Relaxed structures from a DFT study of SiCl2 adsorbed on Ni/Si-terminated NiSi(010) (axes b < a < c)

They can include metastable forms and reference structures, such as a clean host or a free molecule. Learned potentials proposed many of the starting structures, and made any amorphous part.

A slab (Cl2Ni40Si41), relaxed in rev-vdW-DF2 with the first 32 atoms held:
83
Lattice="11.2008 0 0 -5.6004 10.3126 0 0 0 22.5" pbc="T T F"
Ni 1.742 0.04 6
Ni 7.342 0.04 6
Si -0.473 0.931 6
Si 5.128 0.931 6
Ni 1.058 2.618 6
Ni 6.659 2.618 6
Si 3.273 3.509 6
Si 8.873 3.509 6
Ni 1.742 5.196 6
Ni 7.343 5.196 6
Si -0.473 6.087 6
Si 5.128 6.087 6
Ni 1.058 7.774 6
Ni 6.659 7.774 6
Si -2.328 8.666 6
Si 3.273 8.666 6
Si 2.328 1.647 7.682
Si 7.928 1.647 7.682
Ni -1.058 2.538 7.682
Ni 4.542 2.538 7.682
Si 0.473 4.225 7.682
Si 6.073 4.225 7.682
Ni -1.742 5.117 7.682
Ni 3.858 5.117 7.682
Si -3.273 6.803 7.682
Si 2.328 6.803 7.682
Ni -1.058 7.695 7.682
Ni 4.542 7.695 7.682
Si 0.473 9.382 7.682
Si 6.073 9.382 7.682
Ni -1.742 10.273 7.682
Ni 3.858 10.273 7.682
Ni 7.362 0.049 9.342
Si 5.182 0.932 9.312
Si 3.241 3.53 9.307
Ni 1.735 5.208 9.349
Ni 7.369 5.198 9.338
Si -0.458 6.093 9.348
Si 5.147 6.108 9.34
Si -2.354 8.66 9.338
Ni 1.721 0.05 9.377
Si -0.492 0.941 9.365
Ni 1.032 2.626 9.354
Ni 6.684 2.632 9.361
Si 8.89 3.483 9.38
Ni 1.07 7.797 9.395
Ni 6.653 7.796 9.376
Si 3.273 8.672 9.353
Ni 4.539 2.565 10.911
Ni -1.719 10.287 10.925
Si 2.375 1.685 10.986
Si 0.457 4.182 11.042
Si 6.066 4.249 10.996
Ni -1.722 5.101 11.024
Ni 3.887 5.116 10.986
Si -3.239 6.786 11.024
Si 2.353 6.777 11.039
Ni -1.058 7.699 11.003
Ni 4.516 7.707 11.043
Ni 3.853 10.267 11.041
Si 7.885 1.58 11.099
Ni -1.103 2.504 11.137
Si 0.465 9.434 11.061
Si 6.032 9.408 11.078
Ni 1.843 0.104 12.498
Ni 6.565 2.683 12.545
Ni 1.772 5.183 12.548
Ni 1.035 7.797 12.513
Ni 6.681 7.803 12.537
Si 5.031 0.982 12.643
Ni 1.15 2.654 12.577
Ni 7.319 5.241 12.569
Si -0.365 6.042 12.636
Si 5.199 6.075 12.642
Si -2.387 8.641 12.62
Ni 7.182 0.108 12.742
Si -0.305 0.918 12.739
Si 3.3 3.462 12.681
Si 8.721 3.505 12.657
Si 3.14 8.634 12.687
Si 4.19 9.899 14.336
Cl 8.013 0.615 14.998
Cl 5.199 9.307 16.047

A slab (Cl2Ni40Si41), relaxed in rev-vdW-DF2 with the first 32 atoms held:
83
Lattice="11.2008 0 0 -5.6004 10.3126 0 0 0 22.5" pbc="T T F"
Ni 1.742 0.04 6
Ni 7.342 0.04 6
Si -0.473 0.931 6
Si 5.128 0.931 6
Ni 1.058 2.618 6
Ni 6.659 2.618 6
Si 3.273 3.509 6
Si 8.873 3.509 6
Ni 1.742 5.196 6
Ni 7.343 5.196 6
Si -0.473 6.087 6
Si 5.128 6.087 6
Ni 1.058 7.774 6
Ni 6.659 7.774 6
Si -2.328 8.666 6
Si 3.273 8.666 6
Si 2.328 1.647 7.682
Si 7.928 1.647 7.682
Ni -1.058 2.538 7.682
Ni 4.542 2.538 7.682
Si 0.473 4.225 7.682
Si 6.073 4.225 7.682
Ni -1.742 5.117 7.682
Ni 3.858 5.117 7.682
Si -3.273 6.803 7.682
Si 2.328 6.803 7.682
Ni -1.058 7.695 7.682
Ni 4.542 7.695 7.682
Si 0.473 9.382 7.682
Si 6.073 9.382 7.682
Ni -1.742 10.273 7.682
Ni 3.858 10.273 7.682
Si 3.227 3.494 9.33
Ni 7.367 5.201 9.347
Si 5.183 6.105 9.299
Ni 6.682 7.799 9.349
Si 3.252 8.688 9.319
Ni 1.758 0.054 9.361
Ni 7.336 0.051 9.353
Si 5.136 0.918 9.351
Si -0.46 0.957 9.351
Ni 1.044 2.637 9.367
Ni 6.67 2.622 9.378
Si 8.884 3.506 9.364
Ni 1.719 5.203 9.379
Si -0.482 6.091 9.363
Ni 1.034 7.787 9.353
Si -2.308 8.659 9.378
Ni 3.877 5.135 10.885
Ni 4.538 7.717 10.945
Ni 4.519 2.521 10.972
Si 6.02 4.238 10.988
Ni -1.729 5.107 11.034
Si 2.375 6.852 10.976
Si 0.452 9.353 11.042
Si 6.079 9.379 11.016
Ni -1.736 10.264 11.047
Ni 3.887 10.279 10.996
Si 7.947 1.631 11.054
Si 2.318 1.662 11.086
Ni -1.08 2.549 11.087
Si 0.467 4.208 11.103
Si -3.271 6.776 11.055
Ni -1.086 7.666 11.125
Ni 6.599 2.661 12.512
Ni 1.879 5.275 12.478
Ni 7.356 0.041 12.558
Ni 1.738 0.055 12.585
Si -0.359 0.905 12.616
Si 3.295 3.524 12.636
Ni 7.214 5.241 12.557
Si 5.065 6.076 12.643
Ni 1.138 7.81 12.572
Ni 6.595 7.788 12.553
Si 5.217 0.891 12.656
Ni 1.123 2.679 12.717
Si 8.71 3.51 12.701
Si -0.294 6.054 12.726
Si -2.462 8.617 12.7
Si 3.273 8.631 12.679
Si -1.189 4.558 14.335
Cl 0.37 3.348 15.156
Cl -2.223 5.368 15.939

A slab (Cl2Ni40Si41), relaxed in rev-vdW-DF2 with the first 32 atoms held:
83
Lattice="11.2008 0 0 -5.6004 10.3126 0 0 0 22.5" pbc="T T F"
Ni 1.742 0.04 6
Ni 7.342 0.04 6
Si -0.473 0.931 6
Si 5.128 0.931 6
Ni 1.058 2.618 6
Ni 6.659 2.618 6
Si 3.273 3.509 6
Si 8.873 3.509 6
Ni 1.742 5.196 6
Ni 7.343 5.196 6
Si -0.473 6.087 6
Si 5.128 6.087 6
Ni 1.058 7.774 6
Ni 6.659 7.774 6
Si -2.328 8.666 6
Si 3.273 8.666 6
Si 2.328 1.647 7.682
Si 7.928 1.647 7.682
Ni -1.058 2.538 7.682
Ni 4.542 2.538 7.682
Si 0.473 4.225 7.682
Si 6.073 4.225 7.682
Ni -1.742 5.117 7.682
Ni 3.858 5.117 7.682
Si -3.273 6.803 7.682
Si 2.328 6.803 7.682
Ni -1.058 7.695 7.682
Ni 4.542 7.695 7.682
Si 0.473 9.382 7.682
Si 6.073 9.382 7.682
Ni -1.742 10.273 7.682
Ni 3.858 10.273 7.682
Ni 6.664 2.625 9.347
Si 3.254 3.49 9.337
Ni 7.366 5.199 9.335
Si 5.172 6.101 9.307
Ni 6.644 7.811 9.327
Si -2.338 8.687 9.35
Si 3.269 8.68 9.348
Ni 7.337 0.04 9.371
Ni 1.737 0.067 9.404
Si 5.14 0.916 9.354
Si -0.475 0.966 9.366
Ni 1.052 2.641 9.366
Si 8.877 3.51 9.355
Ni 1.741 5.184 9.382
Si -0.46 6.068 9.365
Ni 1.046 7.777 9.352
Ni 3.933 5.106 10.916
Si 7.9 1.632 11.041
Ni 4.556 2.533 10.978
Si 6.114 4.241 11.034
Ni -1.723 5.111 11.04
Si -3.301 6.81 10.971
Si 2.374 6.792 10.967
Ni -1.094 7.654 10.99
Ni 4.517 7.686 11.015
Si 6.043 9.362 11.046
Ni 3.863 10.294 11.034
Si 2.342 1.705 11.09
Ni -1.077 2.576 11.078
Si 0.467 4.261 11.116
Si 0.441 9.329 11.058
Ni -1.727 10.275 11.06
Ni 1.967 5.214 12.517
Ni 1.077 7.659 12.542
Ni 1.751 0.064 12.556
Ni 7.319 0.052 12.568
Si -0.322 0.956 12.594
Ni 6.599 2.656 12.587
Ni 7.445 5.289 12.639
Si 5.201 6.004 12.647
Ni 6.624 7.788 12.556
Si 3.155 8.625 12.636
Si 5.187 0.897 12.694
Ni 1.167 2.734 12.719
Si 8.715 3.433 12.659
Si 3.413 3.499 12.72
Si -2.421 8.637 12.724
Si -1.603 6.419 13.038
Si 0.445 5.736 14.043
Cl 0.012 3.715 14.816
Cl 0.813 6.78 15.815

A slab (Cl2Ni40Si41), relaxed in rev-vdW-DF2 with the first 32 atoms held:
83
Lattice="11.2008 0 0 -5.6004 10.3126 0 0 0 22.5" pbc="T T F"
Ni 1.742 0.04 6
Ni 7.342 0.04 6
Si -0.473 0.931 6
Si 5.128 0.931 6
Ni 1.058 2.618 6
Ni 6.659 2.618 6
Si 3.273 3.509 6
Si 8.873 3.509 6
Ni 1.742 5.196 6
Ni 7.343 5.196 6
Si -0.473 6.087 6
Si 5.128 6.087 6
Ni 1.058 7.774 6
Ni 6.659 7.774 6
Si -2.328 8.666 6
Si 3.273 8.666 6
Si 2.328 1.647 7.682
Si 7.928 1.647 7.682
Ni -1.058 2.538 7.682
Ni 4.542 2.538 7.682
Si 0.473 4.225 7.682
Si 6.073 4.225 7.682
Ni -1.742 5.117 7.682
Ni 3.858 5.117 7.682
Si -3.273 6.803 7.682
Si 2.328 6.803 7.682
Ni -1.058 7.695 7.682
Ni 4.542 7.695 7.682
Si 0.473 9.382 7.682
Si 6.073 9.382 7.682
Ni -1.742 10.273 7.682
Ni 3.858 10.273 7.682
Si -0.439 0.968 9.315
Si 5.167 6.054 9.324
Si 3.203 8.67 9.292
Ni 1.774 0.05 9.364
Ni 7.317 0.061 9.36
Si 5.1 0.925 9.382
Ni 1.074 2.645 9.357
Ni 6.638 2.626 9.362
Si 3.277 3.5 9.358
Si 8.874 3.548 9.351
Ni 1.739 5.205 9.362
Ni 7.355 5.209 9.369
Si -0.492 6.095 9.38
Ni 1.025 7.781 9.36
Ni 6.689 7.778 9.38
Si -2.31 8.675 9.367
Ni 4.521 7.672 10.842
Ni 3.857 10.296 10.894
Si 7.948 1.676 11.014
Ni -1.078 2.582 10.996
Si 6.05 4.198 11.04
Ni 3.868 5.099 11.001
Si 2.35 6.828 11.036
Si 0.479 9.362 11.046
Si 5.99 9.414 10.955
Si 2.338 1.625 11.05
Ni 4.514 2.512 11.088
Si 0.494 4.231 11.056
Ni -1.698 5.156 11.125
Si -3.287 6.784 11.107
Ni -1.094 7.709 11.1
Ni -1.71 10.242 11.142
Ni 7.501 0.018 12.529
Ni 1.586 0.096 12.536
Ni 6.46 7.829 12.484
Ni 1.02 2.62 12.559
Ni 6.683 2.627 12.58
Ni 1.816 5.242 12.586
Ni 7.279 5.204 12.594
Si 3.434 8.618 12.622
Si 10.656 0.92 12.664
Si 3.162 3.448 12.707
Si 8.799 3.488 12.691
Si 5.119 6.033 12.67
Si -0.247 6.133 12.651
Ni 1.187 7.885 12.734
Si -2.61 8.66 12.68
Si 5.227 0.914 12.771
Si 0.396 9.473 14.137
Cl -2.101 8.247 14.735
Cl 0.949 9.842 16.101
